Relaxed structures from a DFT study of the reaction O-H* + Hf(NMe2)4 → O-Hf(NMe2)3* + HNMe2 (first ligand exchange) on hydroxylated MgO(111), with 13.1 bridging OH per nm²

They can include metastable forms and reference structures, such as a clean host or a free molecule. Learned potentials proposed many of the starting structures, and made any amorphous part.

A slab (H24Mg36O48), relaxed in r2SCAN+rVV10 with the first 36 atoms held:
108
Lattice="10.2758 0 0 -5.1379 8.8991 0 0 0 27.5" pbc="T T F"
H 0.854 1.482 6
H 5.992 1.482 6
H 3.423 2.966 6
H 8.561 2.966 6
H 0.854 4.449 6
H 5.992 4.449 6
H -1.714 5.932 6
H 3.423 5.932 6
H 0.854 7.415 6
H 5.992 7.415 6
H -1.715 8.898 6
H 3.424 8.898 6
O 0.855 1.48 6.954
O 5.993 1.48 6.954
O 3.424 2.963 6.954
O 8.562 2.963 6.954
O 0.855 4.446 6.954
O 5.993 4.446 6.954
O -1.714 5.929 6.954
O 3.424 5.929 6.954
O 0.855 7.412 6.954
O 5.993 7.412 6.954
O -1.714 8.896 6.954
O 3.424 8.896 6.954
Mg 2.567 1.48 8.017
Mg 7.705 1.48 8.017
Mg -0.002 2.963 8.017
Mg 5.136 2.963 8.017
Mg 2.567 4.446 8.017
Mg 7.705 4.446 8.017
Mg -0.002 5.93 8.017
Mg 5.136 5.93 8.017
Mg -2.57 7.413 8.017
Mg 2.567 7.413 8.017
Mg -0.002 8.896 8.017
Mg 5.136 8.896 8.017
O 4.28 1.48 9.235
O 9.418 1.48 9.235
O 1.711 2.963 9.235
O 6.849 2.963 9.235
O -0.858 4.447 9.235
O 4.28 4.446 9.235
O 1.711 5.93 9.235
O 6.849 5.93 9.235
O -0.858 7.413 9.235
O 4.28 7.413 9.235
O -3.427 8.896 9.235
O 1.711 8.896 9.235
Mg 0.855 1.48 10.447
Mg 5.993 1.48 10.447
Mg 3.424 2.963 10.447
Mg 8.562 2.963 10.447
Mg 0.855 4.447 10.447
Mg 5.993 4.446 10.447
Mg -1.714 5.93 10.447
Mg 3.424 5.929 10.447
Mg 0.855 7.413 10.447
Mg 5.993 7.413 10.447
Mg -1.714 8.896 10.447
Mg 3.424 8.896 10.447
O 2.568 1.48 11.66
O 7.705 1.48 11.66
O -0.002 2.963 11.66
O 5.136 2.963 11.66
O 2.567 4.447 11.66
O 7.705 4.446 11.66
O -0.002 5.93 11.659
O 5.137 5.93 11.66
O -2.57 7.413 11.66
O 2.567 7.413 11.66
O -0.001 8.896 11.66
O 5.136 8.896 11.66
Mg 4.28 1.48 12.878
Mg 9.418 1.48 12.878
Mg 1.711 2.963 12.878
Mg 6.849 2.963 12.878
Mg -0.858 4.446 12.878
Mg 4.28 4.447 12.878
Mg 1.711 5.93 12.878
Mg 6.849 5.93 12.878
Mg -0.858 7.413 12.878
Mg 4.28 7.413 12.878
Mg -3.427 8.896 12.878
Mg 1.711 8.896 12.878
O 0.855 1.48 13.94
O 5.993 1.48 13.94
O 3.424 2.963 13.941
O 8.562 2.963 13.941
O 0.855 4.447 13.941
O 5.993 4.446 13.94
O -1.714 5.93 13.941
O 3.425 5.93 13.941
O 0.855 7.413 13.94
O 5.993 7.413 13.941
O -1.714 8.896 13.941
O 3.424 8.896 13.94
H 0.852 1.479 14.894
H 5.991 1.479 14.894
H 3.419 2.965 14.894
H 8.56 2.963 14.894
H 0.853 4.447 14.894
H 5.99 4.443 14.894
H -1.718 5.93 14.894
H 3.423 5.929 14.894
H 0.853 7.412 14.894
H 5.991 7.412 14.894
H -1.717 8.898 14.894
H 3.421 8.895 14.894

A slab (C8H48HfMg36N4O48), relaxed in r2SCAN+rVV10 with the first 36 atoms held:
145
Lattice="10.2758 0 0 -5.1379 8.8991 0 0 0 27.5" pbc="T T F"
H 0.854 1.482 6
H 5.992 1.482 6
H 3.423 2.966 6
H 8.561 2.966 6
H 0.854 4.449 6
H 5.992 4.449 6
H -1.714 5.932 6
H 3.423 5.932 6
H 0.854 7.415 6
H 5.992 7.415 6
H -1.715 8.898 6
H 3.424 8.898 6
O 0.855 1.48 6.954
O 5.993 1.48 6.954
O 3.424 2.963 6.954
O 8.562 2.963 6.954
O 0.855 4.446 6.954
O 5.993 4.446 6.954
O -1.714 5.929 6.954
O 3.424 5.929 6.954
O 0.855 7.412 6.954
O 5.993 7.412 6.954
O -1.714 8.896 6.954
O 3.424 8.896 6.954
Mg 2.567 1.48 8.017
Mg 7.705 1.48 8.017
Mg -0.002 2.963 8.017
Mg 5.136 2.963 8.017
Mg 2.567 4.446 8.017
Mg 7.705 4.446 8.017
Mg -0.002 5.93 8.017
Mg 5.136 5.93 8.017
Mg -2.57 7.413 8.017
Mg 2.567 7.413 8.017
Mg -0.002 8.896 8.017
Mg 5.136 8.896 8.017
O 4.28 1.479 9.233
O 9.419 1.481 9.233
O 1.714 2.968 9.239
O 6.851 2.961 9.231
O -0.859 4.447 9.233
O 4.278 4.446 9.236
O 1.712 5.931 9.236
O 6.845 5.93 9.238
O -0.86 7.414 9.233
O 4.28 7.411 9.235
O -3.427 8.897 9.235
O 1.713 8.893 9.238
Mg 8.566 0 10.447
Mg 5.992 1.477 10.45
Mg 3.425 2.956 10.446
Mg 8.563 2.961 10.445
Mg 0.851 4.447 10.444
Mg 6.001 4.44 10.438
Mg 3.423 5.93 10.437
Mg 0.845 7.419 10.444
Mg 0.858 1.478 10.454
Mg -1.716 5.936 10.451
Mg -4.28 7.418 10.452
Mg -1.716 8.896 10.46
O 5.144 2.958 11.641
O -0.008 5.935 11.644
O 2.569 1.486 11.663
O 7.708 1.475 11.659
O 0.002 2.967 11.655
O 7.702 4.443 11.654
O 2.572 4.471 11.685
O 5.115 5.919 11.667
O -2.575 7.414 11.665
O 2.587 7.399 11.67
O -0.001 8.896 11.659
O 5.133 8.896 11.651
Mg 4.323 4.428 12.823
Mg 1.68 5.968 12.838
Mg 6.84 0.003 12.886
Mg 4.274 1.489 12.897
Mg 9.419 1.467 12.882
Mg 1.712 2.957 12.887
Mg 6.862 2.958 12.882
Mg -0.853 4.441 12.859
Mg -3.419 5.932 12.888
Mg -0.85 7.422 12.915
Mg 4.278 7.401 12.862
Mg -3.439 8.881 12.911
O 0.849 1.485 13.932
O 5.995 1.494 13.941
O -1.695 2.959 13.938
O 3.432 3.01 13.923
O 5.996 4.442 13.927
O 0.892 4.475 13.938
O -1.696 5.909 13.929
O 0.868 7.419 13.922
O 5.958 7.387 13.909
O 3.424 8.855 13.936
O 3.416 0.006 13.951
O 3.371 5.836 14.332
H 2.922 4.978 14.441
H 0.602 4.651 14.831
H 1.18 7.334 14.838
H 5.698 7.266 14.833
H 3.438 0.01 14.906
H 8.617 0.017 14.887
H 5.982 1.416 14.892
H 0.923 1.551 14.881
H 8.551 2.944 14.892
H 3.515 3.162 14.876
H 5.855 4.34 14.865
H -1.818 5.921 14.875
H -0.352 6.583 16.209
H -2.939 7.19 16.215
H 0.532 0.161 16.287
H 1.38 3.308 16.314
H 6.766 5.537 16.418
H 2.529 1.993 16.512
H 0.468 8.841 16.591
H 7.336 0.235 16.727
N 3.359 3.929 16.672
Hf 3.454 6.034 16.692
N 5.283 7.011 16.663
N 1.649 7.098 16.66
H 4.918 2.497 16.82
H 0.65 5.236 16.776
C -3.625 6.554 16.798
C 2.265 3.002 16.876
C 0.456 6.308 16.907
C 5.18 8.411 17.031
C 1.397 8.467 17.055
H 4.131 8.724 17.101
C 4.557 3.416 17.315
H 5.376 4.144 17.275
H -3.277 6.57 17.843
H 1.989 2.893 17.937
H 0.073 6.434 17.931
H -4.645 8.622 18.012
H 1.288 8.579 18.145
H 4.399 3.186 18.38
H 1.673 5.088 18.844
N 3.559 6.037 18.774
H 5.453 6.836 19.188
C 2.455 5.459 19.51
C 4.596 6.408 19.703
H 2.779 4.606 20.13
H 1.983 6.185 20.194
H 4.955 5.541 20.285
H 4.244 7.149 20.44

A slab (C8H48HfMg36N4O48), relaxed in r2SCAN+rVV10 with the first 36 atoms held:
145
Lattice="10.2758 0 0 -5.1379 8.8991 0 0 0 27.5" pbc="T T F"
H 0.854 1.482 6
H 5.992 1.482 6
H 3.423 2.966 6
H 8.561 2.966 6
H 0.854 4.449 6
H 5.992 4.449 6
H -1.714 5.932 6
H 3.423 5.932 6
H 0.854 7.415 6
H 5.992 7.415 6
H -1.715 8.898 6
H 3.424 8.898 6
O 0.855 1.48 6.954
O 5.993 1.48 6.954
O 3.424 2.963 6.954
O 8.562 2.963 6.954
O 0.855 4.446 6.954
O 5.993 4.446 6.954
O -1.714 5.929 6.954
O 3.424 5.929 6.954
O 0.855 7.412 6.954
O 5.993 7.412 6.954
O -1.714 8.896 6.954
O 3.424 8.896 6.954
Mg 2.567 1.48 8.017
Mg 7.705 1.48 8.017
Mg -0.002 2.963 8.017
Mg 5.136 2.963 8.017
Mg 2.567 4.446 8.017
Mg 7.705 4.446 8.017
Mg -0.002 5.93 8.017
Mg 5.136 5.93 8.017
Mg -2.57 7.413 8.017
Mg 2.567 7.413 8.017
Mg -0.002 8.896 8.017
Mg 5.136 8.896 8.017
O 4.28 1.48 9.232
O 9.419 1.48 9.235
O 1.713 2.967 9.24
O 6.85 2.962 9.233
O -0.858 4.447 9.234
O 4.28 4.447 9.236
O 1.712 5.928 9.236
O 6.845 5.93 9.238
O -0.859 7.414 9.231
O 4.279 7.412 9.234
O -3.427 8.897 9.233
O 1.713 8.893 9.238
Mg 5.996 1.481 10.45
Mg 3.425 2.961 10.445
Mg 0.85 4.445 10.447
Mg 6 4.442 10.443
Mg -1.715 5.929 10.449
Mg 3.425 5.928 10.44
Mg 0.849 7.417 10.44
Mg 5.992 7.417 10.448
Mg -1.717 8.898 10.447
Mg 0.851 1.479 10.453
Mg 8.563 2.961 10.457
Mg 3.427 8.898 10.451
O 5.138 2.961 11.646
O -0.003 5.937 11.645
O 5.136 0 11.654
O 2.566 1.482 11.658
O 7.707 1.478 11.661
O 0 2.965 11.661
O 7.706 4.447 11.656
O 2.588 4.462 11.685
O 5.114 5.935 11.669
O -2.574 7.414 11.656
O 2.572 7.39 11.667
O 5.136 8.887 11.654
Mg 4.33 4.435 12.843
Mg 1.679 5.96 12.835
Mg 6.849 0.013 12.883
Mg 4.274 1.487 12.871
Mg 9.407 1.457 12.908
Mg 1.698 2.954 12.879
Mg 6.853 2.974 12.905
Mg -0.848 4.445 12.892
Mg -3.418 5.92 12.878
Mg -0.863 7.427 12.879
Mg 4.269 7.406 12.873
Mg -3.438 8.885 12.885
O 3.412 0.013 13.942
O 0.86 1.473 13.929
O 5.973 1.488 13.936
O -1.702 2.962 13.946
O 3.414 3.011 13.944
O 0.893 4.467 13.912
O 5.995 4.457 13.921
O -1.704 5.943 13.925
O 0.853 7.421 13.922
O 5.961 7.388 13.93
O 3.408 8.856 13.92
O 3.365 5.838 14.334
H 2.883 4.997 14.434
H 5.741 4.617 14.845
H 0.795 1.434 14.88
H 6.03 1.525 14.888
H 3.47 2.799 14.873
H 8.534 2.968 14.9
H 0.996 4.592 14.86
H -1.665 5.92 14.878
H 6.046 7.298 14.875
H 0.954 7.46 14.87
H 3.423 8.594 14.855
H -1.69 8.862 14.895
H 9.56 1.087 16.348
H 1.278 2.923 16.311
H -0.416 4.777 16.359
H -2.934 5.371 16.361
H -4.674 8.679 16.391
H 0.151 6.436 16.51
H 7.16 0.582 16.617
H 4.726 2.89 16.622
H 6.461 3.163 16.585
N 3.601 8.069 16.65
N 5.301 4.921 16.657
N 1.663 4.975 16.705
Hf 3.492 5.985 16.703
C 9.806 0.129 16.838
H 6.349 6.753 16.845
C 0.298 5.424 16.896
C 5.516 3.535 17.016
C 6.492 5.677 16.996
H 2.83 3.263 17.099
C 1.779 3.57 17.052
H 1.56 7.861 17.16
C 2.366 8.605 17.193
H 9.992 0.349 17.901
H 1.346 3.34 18.037
H -0.006 5.419 17.955
H 6.798 5.541 18.045
H 5.567 3.382 18.106
H 7.606 0.007 18.247
N 3.391 6.018 18.785
H 5.19 7.126 18.824
H 1.596 5.034 19.238
C 4.454 6.69 19.503
C 2.429 5.523 19.736
H 4.067 7.512 20.13
H 4.997 6.009 20.179
H 2.873 4.795 20.437
H 2.015 6.336 20.358

A slab (C8H48HfMg36N4O48), relaxed in r2SCAN+rVV10 with the first 36 atoms held:
145
Lattice="10.2758 0 0 -5.1379 8.8991 0 0 0 27.5" pbc="T T F"
H 0.854 1.482 6
H 5.992 1.482 6
H 3.423 2.966 6
H 8.561 2.966 6
H 0.854 4.449 6
H 5.992 4.449 6
H -1.714 5.932 6
H 3.423 5.932 6
H 0.854 7.415 6
H 5.992 7.415 6
H -1.715 8.898 6
H 3.424 8.898 6
O 0.855 1.48 6.954
O 5.993 1.48 6.954
O 3.424 2.963 6.954
O 8.562 2.963 6.954
O 0.855 4.446 6.954
O 5.993 4.446 6.954
O -1.714 5.929 6.954
O 3.424 5.929 6.954
O 0.855 7.412 6.954
O 5.993 7.412 6.954
O -1.714 8.896 6.954
O 3.424 8.896 6.954
Mg 2.567 1.48 8.017
Mg 7.705 1.48 8.017
Mg -0.002 2.963 8.017
Mg 5.136 2.963 8.017
Mg 2.567 4.446 8.017
Mg 7.705 4.446 8.017
Mg -0.002 5.93 8.017
Mg 5.136 5.93 8.017
Mg -2.57 7.413 8.017
Mg 2.567 7.413 8.017
Mg -0.002 8.896 8.017
Mg 5.136 8.896 8.017
O 4.279 1.481 9.235
O 9.418 1.48 9.236
O 1.711 2.963 9.235
O 6.849 2.964 9.236
O -0.858 4.446 9.235
O 4.28 4.446 9.235
O 1.712 5.931 9.234
O 6.85 5.928 9.234
O -0.858 7.413 9.235
O 4.28 7.413 9.236
O -3.427 8.897 9.234
O 1.712 8.896 9.235
Mg 3.423 0 10.446
Mg 0.856 1.48 10.445
Mg 5.99 1.48 10.449
Mg 3.424 2.964 10.449
Mg 8.561 2.965 10.446
Mg 0.856 4.449 10.447
Mg 5.992 4.446 10.449
Mg -1.715 5.928 10.446
Mg 3.424 5.929 10.45
Mg 0.857 7.412 10.447
Mg 5.994 7.411 10.447
Mg 3.423 8.895 10.446
O 5.136 0.001 11.654
O 2.565 1.48 11.665
O 7.703 1.481 11.659
O 0 2.965 11.658
O 5.133 2.961 11.661
O 7.708 4.444 11.667
O 2.567 4.451 11.658
O 0.002 5.926 11.655
O 5.141 5.927 11.658
O -2.575 7.412 11.653
O 2.568 7.415 11.667
O 5.137 8.894 11.659
Mg -0.859 7.414 12.846
Mg 4.275 1.486 12.892
Mg 9.418 1.48 12.856
Mg 1.715 2.965 12.875
Mg 6.846 2.966 12.881
Mg -0.853 4.447 12.883
Mg 4.281 4.446 12.879
Mg 1.718 5.929 12.893
Mg 6.847 5.925 12.887
Mg 4.28 7.409 12.879
Mg -3.429 8.893 12.881
Mg 1.708 8.898 12.881
O 8.565 0.003 13.941
O 0.847 1.482 13.94
O 5.993 1.48 13.946
O 3.42 2.97 13.949
O 8.564 2.957 13.942
O -1.705 5.94 13.925
O 3.431 5.927 13.947
O 0.84 7.416 13.926
O 5.993 7.413 13.948
O -1.711 8.883 13.926
O 0.855 4.443 13.951
O 5.991 4.445 13.952
H 8.595 0.072 14.892
H 0.786 1.483 14.892
H 5.972 1.496 14.899
H -1.634 2.891 14.891
H 3.321 3.093 14.893
H 5.973 4.322 14.901
H 0.916 4.428 14.903
H 3.582 5.94 14.892
H -1.677 6.004 14.875
H 0.756 7.409 14.875
H 5.974 7.353 14.899
H -1.714 8.846 14.878
H 2.401 7.519 16.026
H 2.468 1.296 16.139
H -2.295 4.489 16.068
H 4.191 1.429 16.441
H 7.099 2.199 16.611
H 1.695 6.006 16.574
H 4.796 8.04 16.644
H -3.145 5.896 16.694
C 3.21 1.6 16.89
C 7.444 4.879 16.943
C 2.36 6.82 16.872
H 0.948 3.121 16.958
N 3.677 6.316 17.193
N 3.046 2.991 17.252
N 6.298 4.055 17.263
C 6.695 2.682 17.515
C 4.591 7.397 17.516
Hf 4.364 4.481 17.733
H 1.909 7.346 17.73
H 3.099 0.935 17.762
C 1.706 3.24 17.751
H -2.125 4.93 17.786
H 5.843 2.078 17.853
H 5.554 7.007 17.869
H 1.606 4.262 18.136
H 7.468 2.618 18.297
H 4.193 8.038 18.318
H 1.44 2.557 18.572
N 4.328 4.648 19.769
H 2.736 6.02 19.808
H 5.922 3.325 20.125
C 3.353 5.434 20.494
C 5.177 3.905 20.674
H 2.681 4.805 21.098
H 3.839 6.139 21.187
H 4.601 3.204 21.299
H 5.721 4.574 21.359

A slab (C8H48HfMg36N4O48), relaxed in r2SCAN+rVV10 with the first 36 atoms held:
145
Lattice="10.2758 0 0 -5.1379 8.8991 0 0 0 27.5" pbc="T T F"
H 0.854 1.482 6
H 5.992 1.482 6
H 3.423 2.966 6
H 8.561 2.966 6
H 0.854 4.449 6
H 5.992 4.449 6
H -1.714 5.932 6
H 3.423 5.932 6
H 0.854 7.415 6
H 5.992 7.415 6
H -1.714 8.898 6
H 3.424 8.898 6
O 0.855 1.48 6.954
O 5.993 1.48 6.954
O 3.424 2.963 6.954
O 8.562 2.963 6.954
O 0.855 4.446 6.954
O 5.993 4.446 6.954
O -1.714 5.929 6.954
O 3.424 5.929 6.954
O 0.855 7.412 6.954
O 5.993 7.412 6.954
O -1.714 8.896 6.954
O 3.424 8.896 6.954
Mg 2.567 1.48 8.016
Mg 7.705 1.48 8.016
Mg -0.002 2.963 8.016
Mg 5.136 2.963 8.016
Mg 2.567 4.446 8.016
Mg 7.705 4.446 8.016
Mg -0.002 5.93 8.016
Mg 5.136 5.93 8.016
Mg -2.57 7.413 8.016
Mg 2.567 7.413 8.016
Mg -0.002 8.896 8.016
Mg 5.136 8.896 8.016
O 4.28 1.48 9.236
O 9.417 1.479 9.234
O 1.712 2.964 9.234
O 6.848 2.963 9.233
O -0.859 4.447 9.232
O 4.28 4.446 9.236
O 1.712 5.93 9.236
O 6.849 5.931 9.235
O -0.859 7.414 9.235
O 4.279 7.413 9.236
O -3.427 8.895 9.234
O 1.712 8.894 9.236
Mg 0.856 1.477 10.444
Mg 5.994 1.479 10.447
Mg 3.423 2.963 10.446
Mg 8.559 2.964 10.44
Mg 0.855 4.449 10.444
Mg 5.992 4.448 10.447
Mg -1.715 5.931 10.446
Mg 5.992 7.414 10.45
Mg -1.717 8.895 10.448
Mg 3.424 8.893 10.449
Mg 3.425 5.93 10.45
Mg 0.856 7.412 10.451
O -0.005 2.966 11.647
O 2.564 1.475 11.657
O 7.703 1.481 11.657
O 5.137 2.965 11.661
O 2.567 4.445 11.663
O 7.703 4.445 11.655
O -0.001 5.932 11.653
O 5.137 5.93 11.658
O -2.572 7.413 11.668
O 2.57 7.41 11.674
O -5.137 8.896 11.657
O 0.001 8.896 11.659
Mg 4.281 1.478 12.864
Mg 9.417 1.484 12.855
Mg 1.708 2.965 12.867
Mg 6.848 2.966 12.881
Mg -0.86 4.445 12.857
Mg 4.28 4.447 12.878
Mg 1.716 5.929 12.892
Mg 6.847 5.936 12.88
Mg -0.857 7.412 12.876
Mg 4.286 7.41 12.888
Mg -3.432 8.895 12.899
Mg 1.714 8.897 12.889
O 3.43 0.004 13.945
O 8.574 0.009 13.932
O 0.848 1.494 13.93
O 5.99 1.483 13.945
O -1.71 2.964 13.938
O 3.42 2.959 13.93
O 0.844 4.445 13.932
O 5.995 4.453 13.942
O -1.707 5.921 13.931
O 0.849 7.414 13.942
O 3.428 5.929 13.964
O 5.993 7.411 13.96
H 8.648 0.074 14.879
H 5.986 1.472 14.899
H 0.753 1.582 14.874
H 3.383 2.788 14.867
H 8.536 2.961 14.892
H 0.787 4.486 14.882
H 5.998 4.533 14.892
H -1.704 5.829 14.879
H 3.554 5.768 14.898
H 0.811 7.385 14.894
H 5.889 7.405 14.912
H -1.657 8.885 14.897
H 2.397 4.093 16.055
H -2.486 7.147 16.12
H 1.596 0.412 16.185
H 4.86 3.375 16.182
H 2.635 7.594 16.186
H 7.364 0.343 16.684
C 2.202 8.187 17.006
C 2.526 4.463 17.082
C -2.914 6.939 17.111
H 1.139 7.897 17.08
C 1.148 0.162 17.158
H 0.192 0.687 17.241
C 4.82 3.777 17.206
H 1.833 5.299 17.22
H -3.041 5.853 17.192
N 3.892 4.884 17.332
N -4.176 7.629 17.292
H 5.836 4.086 17.478
H 2.222 3.659 17.772
H 1.819 0.558 17.938
H 4.546 2.949 17.88
H -2.174 7.242 17.87
Hf 4.466 6.69 18.101
N 2.906 7.975 18.252
H 7.503 0.908 19.156
C 2.336 8.723 19.347
H 1.282 8.455 19.515
N 5.09 6.262 19.983
H -3.837 7.868 20.094
H 3.897 4.548 20.193
H 2.886 8.525 20.268
C 6.094 7.024 20.697
C 4.641 5.119 20.752
H -3.304 6.407 20.944
H 5.474 4.442 20.995
H 5.703 7.422 21.645
H 4.186 5.427 21.705

A slab (C6H41HfMg36N3O48), relaxed in r2SCAN+rVV10 with the first 36 atoms held:
135
Lattice="10.2758 0 0 -5.1379 8.8991 0 0 0 27.5" pbc="T T F"
H 0.854 1.482 6
H 5.992 1.482 6
H 3.423 2.966 6
H 8.561 2.966 6
H 0.854 4.449 6
H 5.992 4.449 6
H -1.714 5.932 6
H 3.423 5.932 6
H 0.854 7.415 6
H 5.992 7.415 6
H -1.715 8.898 6
H 3.424 8.898 6
O 0.855 1.48 6.954
O 5.993 1.48 6.954
O 3.424 2.963 6.954
O 8.562 2.963 6.954
O 0.855 4.446 6.954
O 5.993 4.446 6.954
O -1.714 5.929 6.954
O 3.424 5.929 6.954
O 0.855 7.412 6.954
O 5.993 7.412 6.954
O -1.714 8.896 6.954
O 3.424 8.896 6.954
Mg 2.567 1.48 8.017
Mg 7.705 1.48 8.017
Mg -0.002 2.963 8.017
Mg 5.136 2.963 8.017
Mg 2.567 4.446 8.017
Mg 7.705 4.446 8.017
Mg -0.002 5.93 8.017
Mg 5.136 5.93 8.017
Mg -2.57 7.413 8.017
Mg 2.567 7.413 8.017
Mg -0.002 8.896 8.017
Mg 5.136 8.896 8.017
O 4.281 1.479 9.231
O 9.419 1.48 9.236
O 1.711 2.962 9.234
O 6.849 2.963 9.234
O -0.859 4.448 9.231
O 4.278 4.447 9.234
O 1.712 5.929 9.237
O 6.847 5.932 9.236
O -0.858 7.412 9.236
O 4.279 7.414 9.237
O -3.426 8.896 9.237
O 1.714 8.894 9.237
Mg 0.851 1.468 10.446
Mg 6.004 1.477 10.445
Mg 3.427 2.958 10.428
Mg 8.559 2.959 10.447
Mg 0.851 4.449 10.429
Mg 5.998 4.45 10.444
Mg -1.723 5.936 10.445
Mg 3.426 5.938 10.445
Mg 0.855 7.419 10.449
Mg -1.72 8.892 10.45
Mg 5.986 7.418 10.471
Mg 3.432 8.893 10.471
O 5.127 2.961 11.646
O 0.006 0.001 11.672
O 2.582 1.482 11.66
O 7.71 1.484 11.663
O -0.003 2.979 11.652
O 2.561 4.429 11.661
O 7.704 4.451 11.651
O 0.001 5.923 11.653
O 5.124 5.931 11.656
O -2.572 7.416 11.673
O 2.569 7.407 11.672
O 0.001 8.897 11.652
Mg 4.32 1.483 12.831
Mg 1.702 2.95 12.799
Mg -0.863 4.477 12.832
Mg 4.304 4.45 12.824
Mg -0.845 1.473 12.897
Mg 6.87 2.978 12.896
Mg 1.704 5.946 12.854
Mg 6.843 5.923 12.909
Mg -0.872 7.436 12.883
Mg -3.453 8.894 12.928
Mg 1.719 8.896 12.911
Mg 4.241 7.338 12.966
O 0.872 1.523 13.941
O 6 1.494 13.918
O -1.648 3.004 13.946
O 5.986 4.436 13.917
O -1.689 5.936 13.935
O 0.83 7.404 13.911
O 3.438 8.891 13.943
O 3.422 0.072 13.961
O 3.334 5.775 14.042
O 5.979 7.395 13.963
O 3.371 2.969 14.095
O 0.958 4.432 14.074
H 3.156 2.178 14.608
H 0.383 3.958 14.683
H 5.636 4.447 14.825
H 8.711 0.066 14.885
H 5.997 1.527 14.872
H 0.985 1.821 14.855
H 8.464 2.998 14.889
H -1.75 5.855 14.885
H 0.823 7.264 14.857
H 5.948 7.328 14.916
H -1.672 8.776 14.896
Hf 2.784 4.633 15.581
H 2.392 7.844 15.801
H 4.917 2.268 16.34
N 1.557 3.015 16.462
H 6.432 3.165 16.547
N 4.667 4.343 16.497
H -0.492 2.438 16.643
H -0.191 4.198 16.577
H 3.073 1.572 16.734
C 5.365 3.128 16.842
H 6.364 5.585 16.781
C 2.175 7.533 16.821
H 1.433 0.94 16.931
C 0.21 3.244 16.943
N 2.141 6.094 16.913
H 4.789 6.405 16.888
C 2.075 1.826 17.104
C 5.317 5.478 17.124
H 1.219 7.996 17.128
H 2.944 7.97 17.485
H 5.346 2.923 17.924
H 0.154 3.293 18.044
H 2.162 1.931 18.201
H 5.354 5.388 18.221
C 1.918 5.707 18.296
H 1.986 4.625 18.415
H 0.929 6.029 18.66
H 2.668 6.165 18.959

A slab (C6H41HfMg36N3O48), relaxed in r2SCAN+rVV10 with the first 36 atoms held:
135
Lattice="10.2758 0 0 -5.1379 8.8991 0 0 0 27.5" pbc="T T F"
H 0.854 1.482 6
H 5.992 1.482 6
H 3.423 2.966 6
H 8.561 2.966 6
H 0.854 4.449 6
H 5.992 4.449 6
H -1.714 5.932 6
H 3.423 5.932 6
H 0.854 7.415 6
H 5.992 7.415 6
H -1.715 8.898 6
H 3.424 8.898 6
O 0.855 1.48 6.954
O 5.993 1.48 6.954
O 3.424 2.963 6.954
O 8.562 2.963 6.954
O 0.855 4.446 6.954
O 5.993 4.446 6.954
O -1.714 5.929 6.954
O 3.424 5.929 6.954
O 0.855 7.412 6.954
O 5.993 7.412 6.954
O -1.714 8.896 6.954
O 3.424 8.896 6.954
Mg 2.567 1.48 8.017
Mg 7.705 1.48 8.017
Mg -0.002 2.963 8.017
Mg 5.136 2.963 8.017
Mg 2.567 4.446 8.017
Mg 7.705 4.446 8.017
Mg -0.002 5.93 8.017
Mg 5.136 5.93 8.017
Mg -2.57 7.413 8.017
Mg 2.567 7.413 8.017
Mg -0.002 8.896 8.017
Mg 5.136 8.896 8.017
O -0.855 1.481 9.235
O 4.281 1.478 9.233
O 1.711 2.961 9.234
O 6.847 2.965 9.232
O -0.859 4.448 9.233
O 4.278 4.447 9.234
O 1.712 5.928 9.235
O 6.847 5.933 9.237
O -0.858 7.412 9.237
O 4.28 7.414 9.235
O -3.425 8.896 9.238
O 1.712 8.894 9.235
Mg 0.852 1.467 10.447
Mg 6.004 1.478 10.442
Mg 3.427 2.959 10.429
Mg 8.558 2.96 10.444
Mg 0.852 4.448 10.43
Mg 5.997 4.453 10.445
Mg -1.723 5.939 10.449
Mg 3.428 5.938 10.445
Mg 0.855 7.417 10.447
Mg 5.985 7.417 10.473
Mg -1.719 8.89 10.453
Mg 3.432 8.892 10.466
O 7.707 1.489 11.648
O 5.124 2.962 11.649
O 0.005 0 11.671
O 2.582 1.481 11.666
O -0.001 2.979 11.654
O 2.561 4.428 11.661
O 7.703 4.454 11.65
O 0.004 5.925 11.657
O 5.126 5.931 11.659
O -2.569 7.416 11.679
O 2.569 7.403 11.659
O 0.002 8.893 11.655
Mg 4.317 1.484 12.831
Mg 1.705 2.953 12.806
Mg -0.864 4.48 12.828
Mg 4.301 4.452 12.834
Mg -0.851 1.473 12.888
Mg 6.867 2.979 12.889
Mg 1.71 5.949 12.852
Mg 6.843 5.923 12.915
Mg -0.857 7.436 12.903
Mg -3.45 8.887 12.925
Mg 1.714 8.892 12.889
Mg 4.236 7.339 12.971
O 8.563 0.006 13.914
O 0.873 1.521 13.934
O 6.002 1.492 13.907
O -1.653 3.005 13.932
O 5.987 4.434 13.923
O -1.689 5.936 13.939
O 0.851 7.41 13.937
O 3.422 0.078 13.97
O 3.338 5.774 14.04
O 5.977 7.397 13.967
O 3.353 2.978 14.112
O 0.957 4.431 14.079
H 3.158 2.177 14.618
H 0.373 3.935 14.663
H 5.635 4.45 14.829
H 8.489 0.08 14.861
H 5.998 1.513 14.861
H 0.932 1.695 14.876
H 8.448 3.003 14.872
H -1.717 5.877 14.892
H 0.997 7.192 14.863
H 5.959 7.341 14.921
H -1.612 8.772 14.899
Hf 2.746 4.653 15.6
H 3.502 7.58 15.952
H 4.824 2.214 16.208
H -0.487 2.331 16.431
H -0.427 4.114 16.36
H 6.359 3.064 16.469
N 4.624 4.281 16.511
H 2.013 8.386 16.511
N 1.464 3.191 16.587
C 2.731 7.57 16.723
C 5.292 3.028 16.765
C 0.038 3.23 16.815
N 2.101 6.271 16.766
H 6.38 5.383 16.945
H 1.559 1.105 17.026
H 4.87 6.307 17.039
H 3.08 1.992 17.222
C 5.313 5.331 17.236
C 2 2.074 17.338
H 3.206 7.822 17.685
H 5.276 2.751 17.832
H 0.358 6.937 17.783
H -0.21 3.276 17.889
C 1.197 6.227 17.899
H 0.785 5.231 18.034
H 5.292 5.175 18.326
H 1.799 2.161 18.419
H 1.712 6.505 18.832
